Relaxed surfaces of V7Si (I4/mmm)

Miller indices refer to the conventional cell with roughly a = 4.2 Å, c = 11.9 Å. A slab's termination, or an adsorbate's site, needn't be the most stable one. Unless it was free, the lattice is the bulk crystal's, which may come from another functional.

A (001) slab (3 Si and 21 V atoms), relaxed in r2SCAN with the first 12 atoms held:
24
Lattice="4.2132 0 0 0 4.2132 0 0 0 30.7775" pbc="T T F"
Si 0 0 11.677
V 2.107 2.107 11.677
V 2.107 0 13.19
V 0 2.107 13.19
V 0 0 14.614
V 2.107 2.107 14.65
V 2.107 0 16.074
V 0 2.107 16.074
V 0 0 17.587
Si 2.107 2.107 17.587
V 2.107 0 19.1
V 0 2.107 19.1
V 2.107 0 7.412
V 0 2.107 7.412
V 0 0 8.723
V 2.107 2.107 8.691
V 2.107 0 10.157
V 0 2.107 10.157
V 0 0 20.55
V 2.107 2.107 20.593
V 2.107 0 22.04
V 0 2.107 22.04
Si 0 0 23.316
V 2.107 2.107 23.406

A (114) slab (5 Si and 35 V atoms), relaxed in r2SCAN:
40
Lattice="5.9584 0 0 2.9792 8.3925 0 0 0 23.0026" pbc="T T F"
V 5.958 6.221 7.307
V 5.958 1.919 7.406
Si 2.979 2.019 7.408
V 1.499 4.203 7.44
V 4.459 4.203 7.44
V 2.979 6.34 7.409
V 4.542 8.258 7.39
V 7.375 8.258 7.39
V 2.979 4.108 9.34
V 1.437 2.02 9.424
V 4.522 2.02 9.424
V 5.958 4.141 9.399
V 4.459 6.204 9.378
V 7.458 6.204 9.378
Si 2.979 8.297 9.442
V 5.958 8.31 9.401
V 1.472 4.089 11.447
V 4.486 4.089 11.447
V 2.979 2.048 11.501
V 5.958 1.977 11.501
V 2.979 6.209 11.501
Si 5.958 6.209 11.501
V 4.486 8.329 11.556
V 7.431 8.329 11.556
V 1.543 2.006 13.579
V 4.416 2.006 13.579
Si 2.979 4.122 13.561
V 5.958 4.108 13.602
V 4.459 6.214 13.625
V 7.458 6.214 13.625
V 5.958 8.277 13.604
V 2.979 8.31 13.663
Si 5.958 2.007 15.594
V 2.979 2.106 15.597
V 4.542 4.16 15.612
V 7.375 4.16 15.612
V 2.979 6.078 15.594
V 4.459 8.215 15.562
V 7.458 8.215 15.562
V 5.958 6.197 15.696

A (100) slab (5 Si and 35 V atoms), relaxed in r2SCAN:
40
Lattice="4.2132 0 0 0 11.8204 0 0 0 22.9865" pbc="T T F"
V 0 3.026 7.299
V 0 8.795 7.299
V 0 0 7.4
V 2.107 1.542 7.385
V 2.107 4.41 7.41
Si 0 5.91 7.369
V 2.107 7.41 7.41
V 2.107 10.279 7.385
V 0 1.488 9.34
V 2.107 5.91 9.337
V 0 10.332 9.34
V 2.107 2.918 9.386
V 0 4.369 9.4
V 0 7.452 9.4
V 2.107 8.903 9.386
Si 2.107 0 9.452
V 0 0 11.493
V 2.107 1.532 11.493
V 0 2.99 11.493
V 2.107 4.398 11.493
Si 0 5.91 11.493
V 2.107 7.422 11.493
V 0 8.83 11.493
V 2.107 10.289 11.493
Si 2.107 0 13.535
V 0 1.488 13.646
V 2.107 2.918 13.6
V 0 4.369 13.586
V 2.107 5.91 13.65
V 0 7.452 13.586
V 2.107 8.903 13.6
V 0 10.332 13.646
V 0 0 15.587
V 2.107 1.542 15.601
V 2.107 4.41 15.576
Si 0 5.91 15.618
V 2.107 7.41 15.576
V 2.107 10.279 15.601
V 0 3.026 15.688
V 0 8.795 15.688

A (118) slab (8 Si and 56 V atoms), relaxed in r2SCAN:
64
Lattice="5.9584 0 0 2.9792 13.302 0 0 0 25.086" pbc="T T F"
V 1.518 2.066 7.532
V 4.44 2.066 7.532
V 5.958 3.966 7.99
V 2.979 4.04 8.079
V 5.958 10.525 8.052
Si 2.979 10.655 8.096
V 4.522 12.576 8.527
V 7.395 12.576 8.527
V 1.423 5.892 8.67
V 4.535 5.892 8.67
V 5.958 1.332 9.224
V 2.979 7.932 9.164
V 2.979 1.354 9.253
Si 5.958 7.927 9.281
V 1.484 3.317 9.933
V 4.474 3.317 9.933
V 4.505 9.926 9.875
V 7.411 9.926 9.875
V 2.979 11.961 10.46
V 5.958 11.962 10.519
Si 2.979 5.271 10.643
V 5.958 5.309 10.586
V 1.461 0.626 11.17
V 4.497 0.626 11.17
V 4.425 7.309 11.236
V 7.492 7.309 11.236
V 2.979 2.635 11.927
V 5.958 9.247 11.852
V 2.979 9.271 11.85
Si 5.958 2.623 11.951
V 4.489 11.241 12.425
V 7.428 11.241 12.425
V 1.469 4.644 12.661
V 4.489 4.644 12.661
Si 5.958 13.261 13.135
V 2.979 6.613 13.236
V 5.958 6.638 13.234
V 2.979 13.249 13.159
V 4.425 8.576 13.85
V 7.492 8.576 13.85
V 1.518 1.957 13.916
V 4.441 1.957 13.916
Si 2.979 10.614 14.443
V 5.958 10.576 14.5
V 2.979 3.924 14.626
V 5.958 3.923 14.567
V 1.453 5.959 15.211
V 4.505 5.959 15.211
V 4.474 12.567 15.153
V 7.443 12.567 15.153
V 5.958 1.229 15.833
Si 5.958 7.958 15.805
V 2.979 1.251 15.862
V 2.979 7.953 15.922
V 4.535 9.992 16.416
V 7.382 9.992 16.416
V 1.436 3.309 16.559
V 4.522 3.309 16.559
Si 2.979 5.23 16.99
V 5.958 5.36 17.034
V 2.979 11.845 17.007
V 5.958 11.919 17.096
V 1.461 0.517 17.554
V 4.497 0.517 17.554

A (314) slab (9 Si and 63 V atoms), relaxed in r2SCAN:
72
Lattice="6.6186 0 0 2.6821 13.0507 0 0 0 24.306" pbc="T T F"
V 4.923 4.141 7.255
V 6.445 5.302 7.431
V 4.148 8.64 7.393
V 0.559 0.783 7.463
V 2.758 2.249 7.504
V 2.195 7.084 7.509
V 6.042 10.376 7.544
Si 8.009 11.981 7.53
V 2.047 9.711 8.449
V 3.89 11.454 8.418
V 7.22 3.16 8.511
V 2.682 4.875 8.496
V 5.877 13.006 8.452
V 5.23 1.602 8.581
V 4.564 6.519 8.596
Si 6.622 8.106 8.575
V 4.622 9.282 9.632
V 1.302 1.094 9.707
V 3.293 2.742 9.653
V 7.318 5.948 9.703
V 2.635 7.613 9.705
V 6.626 10.908 9.688
Si 5.313 4.373 9.813
V 8.71 12.524 9.819
Si 3.924 0.54 10.922
V 1.264 3.815 10.92
V 3.262 5.425 10.947
V 5.289 7.063 10.942
V 2.662 10.326 10.932
V 5.941 2.179 10.993
V 7.309 8.703 11.017
V 4.594 11.983 10.96
V 6.548 0.004 12.149
V 1.898 1.641 12.105
V 3.247 8.191 12.132
V 3.937 3.272 12.153
V 5.975 4.902 12.201
V 7.944 6.539 12.157
Si 5.278 9.797 12.153
V 7.308 11.402 12.174
V 1.932 4.364 13.313
V 5.961 7.611 13.346
V 3.246 10.891 13.289
V 4.612 1.118 13.359
V 6.609 2.728 13.386
Si 3.949 6.003 13.384
V 7.893 9.268 13.374
V 5.266 12.531 13.364
Si 2.56 2.17 14.493
V 1.845 7.069 14.487
V 0.555 0.595 14.603
V 6.572 5.449 14.599
V 3.93 8.686 14.618
V 7.921 11.981 14.601
V 4.581 3.801 14.653
V 5.933 10.312 14.674
V 3.309 0.025 15.71
V 2.643 4.941 15.725
Si 3.933 11.488 15.731
V 5.191 1.668 15.81
V 7.271 3.383 15.795
V 4.678 6.588 15.854
V 6.665 8.14 15.888
V 8.508 9.883 15.857
V 5.115 4.294 16.802
V 7.314 5.76 16.843
Si 2.547 7.613 16.776
V 4.513 9.218 16.762
V 8.36 12.51 16.797
V 1.428 1.241 16.875
V 6.407 10.954 16.913
V 2.95 2.402 17.051

A (112) slab (8 Si and 56 V atoms), relaxed in r2SCAN:
64
Lattice="5.9584 0 0 0 13.2372 0 0 0 25.2176" pbc="T T F"
V 2.979 2.476 7.488
V 0 2.736 7.488
V 1.484 0.724 8.028
V 4.475 0.724 8.028
V 1.592 7.253 8.212
V 4.366 7.253 8.212
V 2.979 5.346 8.649
Si 0 5.266 8.695
V 2.979 11.836 8.71
Si 0 11.915 8.727
V 1.493 3.244 9.242
V 4.466 3.244 9.242
V 1.43 9.866 9.251
V 4.529 9.866 9.251
V 0 1.243 9.909
V 0 7.891 9.879
V 2.979 1.291 9.968
V 2.979 7.967 10.012
V 1.52 5.936 10.643
V 4.438 5.936 10.643
V 1.532 12.535 10.647
V 4.426 12.535 10.647
V 0 10.535 11.244
Si 2.979 10.518 11.247
V 0 3.925 11.274
Si 2.979 3.895 11.301
V 1.495 8.545 11.932
V 4.464 8.545 11.932
V 1.506 1.892 11.952
V 4.452 1.892 11.952
V 0 6.597 12.605
V 2.979 6.57 12.631
V 0 13.2 12.587
V 2.979 13.173 12.612
V 1.473 4.64 13.266
V 4.485 4.64 13.266
V 1.485 11.225 13.285
V 4.474 11.225 13.285
Si 0 2.638 13.916
V 2.979 2.607 13.944
V 2.979 9.235 13.974
Si 0 9.251 13.971
V 1.459 0.596 14.575
V 4.499 0.596 14.575
V 1.447 7.235 14.57
V 4.511 7.235 14.57
V 0 5.241 15.249
V 0 11.802 15.206
V 2.979 5.289 15.309
V 2.979 11.878 15.338
V 1.487 3.288 15.975
V 4.472 3.288 15.975
V 1.549 9.904 15.967
V 4.409 9.904 15.967
Si 2.979 1.266 16.522
V 0 7.933 16.507
Si 2.979 7.854 16.49
V 0 1.186 16.569
V 1.387 12.516 17.006
V 4.572 12.516 17.006
V 1.496 5.808 17.189
V 4.463 5.808 17.189
V 2.979 3.796 17.73
V 0 4.056 17.729

A (312) slab (8 Si and 56 V atoms), relaxed in r2SCAN:
64
Lattice="6.6186 0 0 1.2545 12.1959 0 0 0 24.9658" pbc="T T F"
V 1.319 3.411 7.537
V 0.549 1.129 7.744
V 4.772 7.097 7.922
V 3.933 4.502 8.129
Si 1.354 10.792 8.154
V 3.243 2.116 8.279
V 7.157 8.384 8.417
V 3.777 11.946 8.539
V 6.628 5.872 8.581
V 5.944 3.267 8.938
V 3.305 9.452 8.964
V 5.291 0.839 9.314
Si 2.571 6.987 9.302
V 5.804 10.583 9.433
V 1.901 4.455 9.542
V 1.308 2.024 9.914
V 5.227 8.109 9.891
V 4.61 5.625 10.143
V 1.994 11.829 10.282
Si 3.92 3.185 10.547
V 1.267 9.311 10.507
V 3.298 0.706 10.82
V 7.213 6.821 10.859
V 6.564 4.342 11.18
V 3.934 10.456 11.16
V 5.942 1.898 11.577
V 3.276 8.007 11.576
V 2.604 5.513 11.793
Si 6.54 11.583 11.788
V 5.864 9.113 12.126
V 1.913 3.017 12.177
V 1.308 0.569 12.489
V 5.224 6.67 12.477
V 4.619 4.223 12.789
V 1.922 10.322 12.84
V 3.928 1.727 13.173
Si 1.246 7.852 13.177
V 0.59 5.342 13.388
V 4.511 11.428 13.39
V 6.586 2.898 13.785
V 3.853 8.979 13.806
V 5.938 0.419 14.106
V 3.234 6.534 14.146
Si 2.613 4.055 14.419
V 6.519 10.124 14.459
V 5.792 7.607 14.684
V 1.922 1.615 14.822
V 5.224 5.216 15.051
V 2.56 11.326 15.075
V 4.631 2.784 15.424
V 1.982 8.853 15.533
Si 3.961 0.253 15.664
V 1.241 6.401 15.652
V 0.589 3.972 16.028
V 4.482 9.984 16.001
V 6.522 1.367 16.385
V 4.01 7.49 16.427
V 7.248 11.051 16.549
V 3.289 5.124 16.687
V 2.599 2.737 16.837
Si 6.433 8.643 16.812
V 1.76 0.142 17.044
V 5.983 6.111 17.222
V 5.213 3.829 17.429

A (213) slab (7 Si and 49 V atoms), relaxed in r2SCAN with the first 21 atoms held:
56
Lattice="6.6186 0 0 1.341 9.3252 0 0 0 26.239" pbc="T T F"
V 5.958 8.661 10.915
Si 3.937 7.048 11.112
V 1.915 5.435 11.31
V 6.591 3.811 11.545
V 4.617 2.191 11.765
V 2.596 0.579 11.962
V 1.915 8.291 12.16
V 6.559 6.671 12.38
V 4.617 5.047 12.615
Si 2.596 3.434 12.812
V 0.574 1.821 13.009
V 5.25 0.197 13.245
V 4.617 7.902 13.465
V 2.596 6.289 13.662
V 7.193 4.676 13.859
V 5.218 3.057 14.079
V 3.276 1.432 14.315
Si 2.596 9.145 14.512
V 7.193 7.532 14.709
V 5.25 5.908 14.945
V 3.276 4.288 15.165
V 2.591 8.158 7.512
V 7.257 6.749 7.625
Si 5.343 5.037 7.935
V 1.376 1.66 8.244
V 3.418 3.422 8.183
V 5.989 0.088 8.367
V 5.299 7.792 8.636
V 3.216 6.154 8.745
V 1.234 4.607 8.922
V 5.958 2.899 9.163
Si 3.939 1.273 9.456
V 3.247 9.022 9.58
V 1.318 7.442 9.866
V 6.02 5.873 10.139
V 3.95 4.253 10.241
V 1.924 2.616 10.354
V 6.553 0.976 10.638
V 1.246 2.661 15.411
V 5.841 1.036 15.493
V 5.212 8.782 15.818
V 3.231 7.133 16.055
Si 1.233 5.479 16.15
V 5.833 3.94 16.412
V 3.925 2.281 16.679
V 1.951 0.688 16.977
V 1.299 8.419 17.015
V 5.919 6.91 17.242
V 3.804 5.146 17.493
V 1.956 3.463 17.658
Si 6.48 1.901 17.759
V 4.553 0.143 18.002
V 3.791 7.853 18.153
V 6.648 4.912 18.563
V 1.568 6.049 18.63
V 4.452 3.192 18.673

A (116) slab (14 Si and 98 V atoms), relaxed in r2SCAN:
112
Lattice="5.9584 0 0 0 21.4301 0 0 0 26.0629" pbc="T T F"
V 2.979 3.22 7.535
Si 0 3.402 7.531
V 1.512 5.381 7.876
V 4.446 5.381 7.876
V 1.465 16.103 7.932
V 4.493 16.103 7.932
V 2.979 18.07 8.146
V 0 7.433 8.219
V 2.979 7.368 8.151
V 0 18.154 8.227
V 1.555 9.299 8.604
V 4.403 9.299 8.604
V 1.57 20.096 8.619
V 4.389 20.096 8.619
V 0 0.78 8.823
V 0 11.334 8.923
Si 2.979 0.775 8.95
Si 2.979 11.398 8.987
V 1.445 13.482 9.275
V 4.513 13.482 9.275
V 1.524 2.82 9.368
V 4.435 2.82 9.368
V 0 15.623 9.723
V 2.979 15.612 9.701
V 0 4.927 9.764
V 2.979 4.939 9.818
V 1.494 17.667 10.134
V 4.464 17.667 10.134
V 1.481 6.949 10.201
V 4.477 6.949 10.201
Si 0 8.983 10.649
V 2.979 8.999 10.6
Si 0 19.689 10.624
V 2.979 19.725 10.568
V 1.444 0.37 10.967
V 4.515 0.37 10.967
V 1.441 11.064 10.981
V 4.518 11.064 10.981
V 2.979 13.098 11.244
V 0 13.109 11.315
V 0 2.394 11.371
V 2.979 2.377 11.383
V 1.517 15.135 11.718
V 4.442 15.135 11.718
V 1.496 4.459 11.798
V 4.463 4.459 11.798
V 0 17.234 12.2
Si 2.979 17.237 12.214
V 0 6.534 12.281
Si 2.979 6.514 12.278
V 1.508 8.601 12.734
V 4.45 8.601 12.734
V 1.499 19.329 12.702
V 4.46 19.329 12.702
V 0 10.599 13.011
V 0 21.324 13.001
V 2.979 10.671 13.052
V 2.979 21.376 13.062
V 1.471 12.669 13.328
V 4.488 12.669 13.328
V 1.48 1.94 13.361
V 4.478 1.94 13.361
Si 0 4.032 13.849
V 2.979 14.735 13.782
Si 0 14.755 13.785
V 2.979 4.036 13.862
V 1.462 6.135 14.345
V 4.496 6.135 14.345
V 1.483 16.811 14.265
V 4.475 16.811 14.265
V 2.979 8.161 14.748
V 0 18.893 14.68
V 2.979 18.876 14.692
V 0 8.172 14.819
V 1.538 10.206 15.082
V 4.42 10.206 15.082
V 1.536 20.9 15.096
V 4.423 20.9 15.096
Si 2.979 1.581 15.439
Si 2.979 12.286 15.414
V 0 1.545 15.495
V 0 12.27 15.463
V 1.485 3.603 15.929
V 4.473 3.603 15.929
V 1.498 14.321 15.862
V 4.461 14.321 15.862
V 0 16.331 16.245
V 2.979 5.647 16.34
V 2.979 16.343 16.299
V 0 5.658 16.362
V 1.455 18.449 16.695
V 4.503 18.449 16.695
V 1.534 7.788 16.788
V 4.424 7.788 16.788
Si 0 9.872 17.076
V 2.979 9.936 17.14
Si 0 20.494 17.113
V 2.979 20.49 17.24
V 1.409 1.174 17.444
V 4.549 1.174 17.444
V 1.424 11.971 17.459
V 4.534 11.971 17.459
V 2.979 3.116 17.836
V 2.979 13.836 17.844
V 0 3.2 17.917
V 0 13.902 17.912
V 1.514 5.166 18.131
V 4.444 5.166 18.131
V 1.467 15.889 18.187
V 4.491 15.889 18.187
Si 2.979 17.867 18.532
V 0 18.049 18.528

A (1 1 10) slab (10 Si and 70 V atoms), relaxed in r2SCAN with the first 30 atoms held:
80
Lattice="5.9584 0 0 0 16.0257 0 0 0 26.0306" pbc="T T F"
V 1.49 0.237 11.06
V 4.469 0.237 11.06
V 0 11.584 11.384
V 2.979 11.57 11.35
V 1.49 6.891 11.675
V 4.469 6.891 11.675
Si 0 2.18 11.917
V 2.979 2.18 11.917
V 1.49 13.494 12.158
V 4.469 13.494 12.158
V 0 8.801 12.449
V 2.979 8.815 12.483
V 1.49 4.122 12.774
V 4.469 4.122 12.774
V 0 15.436 13.015
Si 2.979 15.436 13.015
V 1.49 10.724 13.257
V 4.469 10.724 13.257
V 2.979 6.032 13.548
V 0 6.045 13.581
V 1.49 1.353 13.872
V 4.469 1.353 13.872
Si 0 12.667 14.114
V 2.979 12.667 14.114
V 1.49 7.955 14.356
V 4.469 7.955 14.356
V 0 3.263 14.647
V 2.979 3.276 14.68
V 1.49 14.61 14.971
V 4.469 14.61 14.971
V 1.502 2.032 7.493
V 4.457 2.032 7.493
V 0 3.826 8.091
V 2.979 3.882 8.186
V 1.479 15.169 8.548
V 4.48 15.169 8.548
V 0 10.348 8.787
V 1.421 5.719 8.947
V 4.537 5.719 8.947
Si 2.979 10.477 8.854
V 0 1.114 9.203
V 2.979 1.107 9.169
V 1.444 12.361 9.427
V 4.514 12.361 9.427
V 2.979 7.686 9.674
Si 0 7.687 9.757
V 1.495 3.02 10.001
V 4.464 3.02 10.001
V 2.979 14.33 10.243
V 0 14.347 10.254
V 1.452 9.619 10.567
V 4.506 9.619 10.567
V 0 4.962 10.789
Si 2.979 4.964 10.831
V 0 9.886 15.227
Si 2.979 9.887 15.194
V 1.459 5.219 15.476
V 4.499 5.219 15.476
V 0 0.47 15.801
V 2.979 0.495 15.767
V 1.491 11.811 16.047
V 4.468 11.811 16.047
Si 0 7.13 16.292
V 2.979 7.128 16.381
V 1.501 2.444 16.551
V 4.457 2.444 16.551
V 0 13.742 16.873
V 2.979 13.724 16.859
V 1.419 9.119 17.077
V 4.539 9.119 17.077
Si 2.979 4.335 17.208
V 0 4.391 17.315
V 1.543 15.711 17.731
V 4.416 15.711 17.731
V 2.979 10.931 17.822
V 0 11.008 17.928
Si 0 1.57 18.277
V 2.979 1.667 18.33
V 1.504 12.872 18.521
V 4.455 12.872 18.521

A (310) slab (8 Si and 56 V atoms), relaxed in r2SCAN with the first 24 atoms held:
64
Lattice="8.9056 0 0 -1.0609 8.8421 0 0 0 24.5526" pbc="T T F"
V 2.946 1.313 10.611
V 4.919 3.537 10.611
V 6.892 5.761 10.611
Si -0.064 7.958 10.611
V 5.41 1.079 11.277
V 7.418 3.342 11.277
V 0.427 5.5 11.277
V 2.435 7.763 11.277
V 7.909 0.884 11.943
V 0.976 3.108 11.943
Si 2.926 5.305 11.943
V 4.875 7.502 11.943
V 1.502 0.69 12.609
V 3.417 2.847 12.609
V 5.425 5.111 12.609
V 7.339 7.268 12.609
V 3.966 0.456 13.276
Si 5.916 2.653 13.276
V 7.865 4.85 13.276
V 0.932 7.074 13.276
V 6.406 0.195 13.942
V 8.415 2.458 13.942
V 1.423 4.616 13.942
V 3.431 6.879 13.942
V 6.44 0.176 7.49
V 8.437 2.427 7.49
V 1.332 4.716 7.575
V 3.321 6.958 7.575
V 1.997 2.356 7.925
V 5.743 6.579 7.925
V 8.787 0.105 8.029
Si 3.886 4.453 7.956
V 4.453 2.041 8.631
V 6.349 4.178 8.631
V -0.67 6.388 8.61
V 1.422 8.747 8.61
V -0.092 3.925 9.294
V 1.889 6.225 9.317
V 3.936 8.465 9.294
Si 6.941 1.743 9.401
V 0.542 1.563 9.927
V 2.403 3.732 9.948
V 4.425 6.011 9.948
V 6.358 8.118 9.927
Si 8.883 0.02 14.591
V 1.937 2.201 14.602
V 3.923 4.421 14.59
V 5.89 6.657 14.602
V 4.45 1.893 15.295
V 6.495 4.198 15.295
V -0.587 6.44 15.284
V 1.381 8.658 15.284
V 0.041 4.033 15.944
Si 1.906 6.209 15.908
V 3.845 8.321 15.944
V 6.996 1.694 15.966
V 0.537 1.596 16.548
V 2.465 3.757 16.484
V 4.408 5.947 16.484
V 6.324 8.119 16.548
V -0.208 8.085 16.966
V 3.108 1.423 17.053
Si 4.898 3.556 17.054
V 6.802 5.587 17.053

A (110) slab (4 Si and 28 V atoms), relaxed in r2SCAN with the first 16 atoms held:
32
Lattice="5.9584 0 0 -2.9792 5.9102 0 0 0 24.9873" pbc="T T F"
V 1.49 1.513 10.259
V 4.469 1.513 10.259
V -1.49 4.397 10.259
V 1.49 4.397 10.259
Si 0 0 11.749
V 2.979 0 11.749
V 0 2.937 11.749
V 2.979 2.973 11.749
V 1.49 1.513 13.238
V 4.469 1.513 13.238
V -1.49 4.397 13.238
V 1.49 4.397 13.238
V 0 0 14.728
Si 2.979 0 14.728
V 2.979 2.937 14.728
V 0 2.973 14.728
V 1.387 1.521 7.391
V 4.572 1.521 7.391
V -1.593 4.389 7.391
V 1.593 4.389 7.391
V 2.979 2.889 8.73
V 0 3.022 8.73
V 0 0 8.797
Si 2.979 0 8.808
V 1.526 1.515 16.24
V 4.432 1.515 16.24
V -1.453 4.395 16.24
V 1.453 4.395 16.24
Si 0 0 17.543
V 2.979 0 17.604
V 0 2.748 17.563
V 2.979 3.162 17.563

A (116) slab (7 Si and 49 V atoms), relaxed in r2SCAN with the first 20 atoms held:
56
Lattice="5.9584 0 0 0 10.715 0 0 0 25.6225" pbc="T T F"
V 0 9.85 10.933
V 2.979 9.87 10.963
V 1.49 1.183 11.329
V 4.469 1.183 11.329
Si 0 3.26 11.769
V 2.979 3.26 11.769
V 1.49 5.337 12.21
V 4.469 5.337 12.21
V 0 7.385 12.606
V 2.979 7.365 12.576
V 1.49 9.413 12.972
V 4.469 9.413 12.972
V 0 0.775 13.413
Si 2.979 0.775 13.413
V 1.49 2.852 13.853
V 4.469 2.852 13.853
V 0 4.88 14.219
V 2.979 4.9 14.249
V 1.49 6.928 14.616
V 4.469 6.928 14.616
V 1.503 2.106 7.522
V 4.455 2.106 7.522
V 0 4.081 7.709
V 2.979 4.169 7.797
V 1.429 6.098 8.131
V 4.53 6.098 8.131
V 2.979 8.112 8.527
Si 0 8.172 8.585
V 1.53 10.244 8.905
V 4.429 10.244 8.905
V 0 1.64 9.315
V 2.979 1.649 9.314
V 1.491 3.696 9.703
V 4.468 3.696 9.703
Si 2.979 5.743 10.135
V 0 5.774 10.103
V 1.54 7.824 10.574
V 4.419 7.824 10.574
Si 0 8.98 15.052
V 2.979 8.998 15.072
V 1.481 0.327 15.49
V 4.477 0.327 15.49
V 2.979 2.363 15.843
V 0 2.376 15.896
V 1.522 4.494 16.261
V 4.436 4.494 16.261
Si 2.979 6.549 16.657
V 0 6.572 16.742
V 1.574 8.662 17.053
V 4.384 8.662 17.053
V 0 10.555 17.446
V 2.979 10.633 17.511
V 1.516 1.939 17.776
V 4.442 1.939 17.776
Si 0 3.924 18.094
V 2.979 4.088 18.098

A (215) slab (14 Si and 98 V atoms), relaxed in r2SCAN:
112
Lattice="8.9056 0 0 -1.0609 15.9906 0 0 0 24.8743" pbc="T T F"
Si 3.995 13.51 7.531
V 3.672 11.006 7.659
V 7.927 0.662 7.838
V 8.679 3.211 7.801
V 3.056 8.542 7.775
V 6.405 14.027 7.926
V 2.247 6.082 8.043
V 5.981 11.554 8.203
V 1.4 0.971 8.301
V 2.191 3.538 8.282
V 5.363 8.957 8.268
V 4.742 6.345 8.447
V -0.181 14.369 8.472
V -0.469 11.869 8.62
V 4.594 3.841 8.661
Si 3.953 1.361 8.871
V 7.33 6.793 8.936
Si 7.881 9.367 8.883
V 2.295 14.84 8.879
V 2.019 12.344 9.024
V 6.91 4.324 9.152
V 1.519 9.914 9.209
V 6.489 1.875 9.273
V 4.85 15.292 9.343
V 0.982 7.417 9.516
V 0.529 4.852 9.637
V 4.458 12.735 9.803
V 0.054 2.267 9.905
V 3.953 10.236 9.905
V 3.459 7.718 9.998
V 7.329 15.724 9.994
Si 3.041 5.19 10.295
Si 6.947 13.183 10.289
V 2.034 0.155 10.529
V 2.514 2.706 10.488
V 5.964 8.133 10.522
V 6.423 10.686 10.494
V 5.502 5.627 10.732
V 0.516 13.622 10.689
V 0.012 11.105 10.926
V 5.017 3.08 10.969
V 4.526 0.506 11.191
V -0.484 8.538 11.22
V 7.916 6.069 11.308
V 2.928 14.059 11.316
V 7.507 3.556 11.534
V 2.509 11.542 11.513
Si 6.988 1.038 11.74
Si 2.002 9.03 11.68
V 1.481 6.502 11.939
V 5.395 14.496 11.943
V 1.046 4.004 12.076
V 4.967 11.994 12.096
V 0.561 1.457 12.198
V 4.491 9.457 12.199
V 3.987 6.925 12.437
V 7.909 14.921 12.437
V 3.482 4.394 12.675
V 7.412 12.393 12.676
V 3.006 1.857 12.778
V 6.928 9.846 12.798
V 6.492 7.348 12.935
V 1.517 15.345 12.932
Si 0.985 12.813 13.134
Si 5.971 4.821 13.195
V 0.467 10.295 13.34
V 5.464 2.308 13.361
V 0.057 7.781 13.566
V 3.984 15.782 13.558
V 8.457 5.312 13.654
V 3.447 13.344 13.683
V 7.961 2.745 13.948
V 2.956 10.771 13.905
V 2.471 8.224 14.143
V 7.457 0.229 14.185
V 5.939 13.695 14.345
V 1.55 3.165 14.38
V 2.01 5.717 14.352
V 5.459 11.145 14.386
Si 1.026 0.668 14.585
Si 4.932 8.661 14.579
V 4.515 6.132 14.876
V -0.417 14.117 14.88
V 4.021 3.614 14.969
V 7.919 11.583 14.969
V 3.515 1.116 15.072
V 7.444 8.998 15.237
V 6.991 6.433 15.358
V 2.062 14.549 15.532
V 1.484 11.975 15.601
V 6.454 3.937 15.666
V 1.064 9.526 15.723
V 5.954 1.507 15.851
V 0.644 7.057 15.939
Si 0.092 4.483 15.991
Si 4.02 12.49 16.003
V 4.617 15.001 15.996
V 3.379 10.01 16.214
V 8.443 1.981 16.254
V 3.232 7.506 16.428
V 7.093 15.472 16.402
V 2.611 4.893 16.606
V 5.782 10.313 16.592
V 6.574 12.879 16.574
V 1.992 2.297 16.672
V 5.726 7.768 16.831
V 0.507 15.814 16.948
V 0.046 13.188 17.036
V 4.917 5.309 17.1
V -0.706 10.64 17.073
V 4.301 2.845 17.215
Si 3.978 0.34 17.343

A (301) slab (8 Si and 56 V atoms), relaxed in r2SCAN with the first 24 atoms held:
64
Lattice="4.2132 0 0 -2.1066 17.8553 0 0 0 25.5383" pbc="T T F"
Si 2.107 11.489 10.767
V 0 12.992 10.945
V 2.107 14.406 11.113
V 0 15.856 11.285
V 2.107 17.358 11.464
V 2.107 1.005 11.642
V 0 2.455 11.815
V 2.107 3.869 11.983
Si 0 5.372 12.161
V 2.107 6.874 12.34
V 0 8.288 12.508
V 2.107 9.738 12.68
V 0 11.241 12.858
V 2.107 12.743 13.037
V 0 14.193 13.209
V 2.107 15.607 13.377
Si 0 17.11 13.556
V 0 0.757 13.734
V 2.107 2.171 13.902
V 0 3.621 14.075
V 2.107 5.123 14.253
V 0 6.626 14.432
V 2.107 8.076 14.604
V 0 9.49 14.772
V 2.107 1.563 7.627
V 2.107 17.639 7.629
V 0 2.966 7.681
V 2.107 4.333 7.929
Si 0 5.857 8.093
V 2.107 7.364 8.26
V 0 8.756 8.358
V 2.107 10.196 8.556
V 0 11.757 8.826
V 2.107 13.272 8.901
V 0 14.723 9.001
V 2.107 16.105 9.415
Si 0 17.558 9.363
V 0 1.175 9.489
V 2.107 2.663 9.72
V 0 4.092 9.909
V 2.107 5.63 10.011
V 0 7.162 10.277
V 2.107 8.597 10.418
V 0 10.022 10.55
Si 2.107 10.973 14.903
V 0 12.45 15.169
V 2.107 13.885 15.292
V 0 15.32 15.441
V 2.107 16.855 15.701
V 2.107 0.55 15.808
V 0 1.964 15.998
V 2.107 3.396 16.29
Si 0 4.892 16.252
V 2.107 6.332 16.417
V 0 7.746 16.677
V 2.107 9.182 16.767
V 0 10.723 16.906
V 2.107 12.274 17.121
V 0 13.717 17.359
V 2.107 15.116 17.429
Si 0 16.617 17.627
V 0 0.281 17.81
V 0 3.053 18.016
V 2.107 1.576 18.053
